Relaxed crystal structures

TmPd2Si2 (I4/mmm), relaxed in r2SCAN:
{"group": "I4/mmm", "cell": {"a": 4.093, "c": 9.933}, "sites": [["Tm", "2a", 0, 0, 0], ["Pd", "4d", 0, 0.5, 0.25], ["Si", "4e", 0, 0, 0.3845]]}

NaCu2Si2 (I4/mmm), relaxed in r2SCAN:
{"group": "I4/mmm", "cell": {"a": 3.97, "c": 9.906}, "sites": [["Na", "2a", 0, 0, 0], ["Cu", "4d", 0, 0.5, 0.25], ["Si", "4e", 0, 0, 0.3808]]}
